Relaxed structures from a DFT study of an SnS-type monolayer of SnSe; at +4% strain along the zigzag axis with the other axis held

They can include metastable forms, forms that only their symmetry keeps from distorting, and reference structures, such as a clean host or a free molecule. Many lattices were held, and may come from another functional.

A free-standing sheet (2 Se and 2 Sn atoms), relaxed in r2SCAN+rVV10:
4
Lattice="4.4813 0 0 0 4.3428 0 0 0 17" pbc="T T F"
Sn 2.444 2.171 7.131
Se 0.203 0 7.213
Se 2.444 2.171 9.787
Sn 0.203 0 9.869

A free-standing sheet (2 Se and 2 Sn atoms), relaxed in r2SCAN+rVV10:
4
Lattice="4.4813 0 0 0 4.3428 0 0 0 17" pbc="T T F"
Sn 2.643 2.17 7.053
Se 0.003 0.001 7.251
Se 2.245 2.172 9.708
Sn 0.403 0 9.905

A free-standing sheet (2 Se and 2 Sn atoms), relaxed in r2SCAN+rVV10:
4
Lattice="4.4813 0 0 0 4.3428 0 0 0 17" pbc="T T F"
Sn 2.179 2.171 7.086
Se 0.248 0 7.243
Se 2.399 2.171 9.757
Sn 0.468 0 9.914

A free-standing sheet (2 Se and 2 Sn atoms), relaxed in r2SCAN+rVV10:
4
Lattice="4.4813 0 0 0 4.3428 0 0 0 17" pbc="T T F"
Sn 2.444 2.344 7.095
Se 0.203 4.171 7.253
Se 2.444 1.999 9.747
Sn 0.203 0.172 9.905

A free-standing sheet (2 Se and 2 Sn atoms), relaxed in r2SCAN+rVV10 while held at one point of the path of reversal:
4
Lattice="4.4813 0 0 0 4.3428 0 0 0 17" pbc="T T F"
Sn 2.446 2.345 7.071
Se 0.203 4.169 7.235
Se 2.444 1.998 9.723
Sn 0.201 0.173 9.887

A free-standing sheet (2 Se and 2 Sn atoms), relaxed in r2SCAN:
4
Lattice="4.6086 0 0 0 4.3243 0 0 0 17" pbc="T T F"
Sn 2.513 2.162 7.148
Se 0.209 0 7.205
Se 2.513 2.162 9.795
Sn 0.209 0 9.852

A free-standing sheet (2 Se and 2 Sn atoms), relaxed in r2SCAN:
4
Lattice="4.6086 0 0 0 4.3243 0 0 0 17" pbc="T T F"
Sn 2.751 2.162 7.049
Se 4.578 0 7.263
Se 2.275 2.162 9.696
Sn 0.449 0 9.91

A free-standing sheet (2 Se and 2 Sn atoms), relaxed in r2SCAN:
4
Lattice="4.6086 0 0 0 4.3243 0 0 0 17" pbc="T T F"
Sn 2.157 2.162 7.063
Se 0.276 0 7.261
Se 2.446 2.162 9.739
Sn 0.566 0 9.937

A free-standing sheet (2 Se and 2 Sn atoms), relaxed in r2SCAN:
4
Lattice="4.6086 0 0 0 4.3243 0 0 0 17" pbc="T T F"
Sn 2.513 2.352 7.107
Se 0.209 4.135 7.251
Se 2.513 1.972 9.749
Sn 0.209 0.19 9.893

A free-standing sheet (2 Se and 2 Sn atoms), relaxed in r2SCAN while held at one point of the path of reversal:
4
Lattice="4.6086 0 0 0 4.3243 0 0 0 17" pbc="T T F"
Sn 2.157 2.161 7.044
Se 0.277 0.002 7.238
Se 2.446 2.164 9.72
Sn 0.565 4.322 9.915

A free-standing sheet (2 Se and 2 Sn atoms), relaxed in PBEsol:
4
Lattice="4.2364 0 0 0 4.4067 0 0 0 17" pbc="T T F"
Se 0.126 0 7.161
Sn 2.377 2.203 7.165
Sn 0.259 0 9.835
Se 2.244 2.203 9.839

A free-standing sheet (2 Se and 2 Sn atoms), relaxed in PBEsol:
4
Lattice="4.2364 0 0 0 4.4067 0 0 0 17" pbc="T T F"
Sn 2.31 2.082 7.137
Se 0.192 0.121 7.164
Se 2.31 2.325 9.814
Sn 0.193 4.285 9.841

A free-standing sheet (2 Se and 2 Sn atoms), relaxed in PBEsol:
4
Lattice="4.2364 0 0 0 4.4067 0 0 0 17" pbc="T T F"
Se 0.192 0 7.157
Sn 2.311 2.203 7.169
Sn 0.192 0 9.831
Se 2.311 2.203 9.843

A free-standing sheet (2 Se and 2 Sn atoms), relaxed in PBEsol:
4
Lattice="4.2364 0 0 0 4.4067 0 0 0 17" pbc="T T F"
Sn 2.31 2.325 7.149
Se 0.192 4.285 7.174
Se 2.31 2.082 9.826
Sn 0.192 0.122 9.851

A free-standing sheet (2 Se and 2 Sn atoms), relaxed in LDA:
4
Lattice="4.1974 0 0 0 4.3661 0 0 0 17" pbc="T T F"
Se 0.13 0 7.176
Sn 2.349 2.183 7.163
Sn 0.251 0 9.837
Se 2.229 2.183 9.824

A free-standing sheet (2 Se and 2 Sn atoms), relaxed in LDA:
4
Lattice="4.1974 0 0 0 4.3661 0 0 0 17" pbc="T T F"
Sn 2.289 2.067 7.129
Se 0.191 0.116 7.17
Se 2.289 2.299 9.792
Sn 0.191 4.249 9.833

A free-standing sheet (2 Se and 2 Sn atoms), relaxed in LDA:
4
Lattice="4.1974 0 0 0 4.3661 0 0 0 17" pbc="T T F"
Se 0.19 0 7.173
Sn 2.29 2.183 7.167
Sn 0.19 0 9.833
Se 2.289 2.183 9.827

A free-standing sheet (2 Se and 2 Sn atoms), relaxed in LDA:
4
Lattice="4.1974 0 0 0 4.3661 0 0 0 17" pbc="T T F"
Sn 2.289 2.299 7.149
Se 0.19 4.25 7.189
Se 2.289 2.067 9.811
Sn 0.19 0.116 9.851
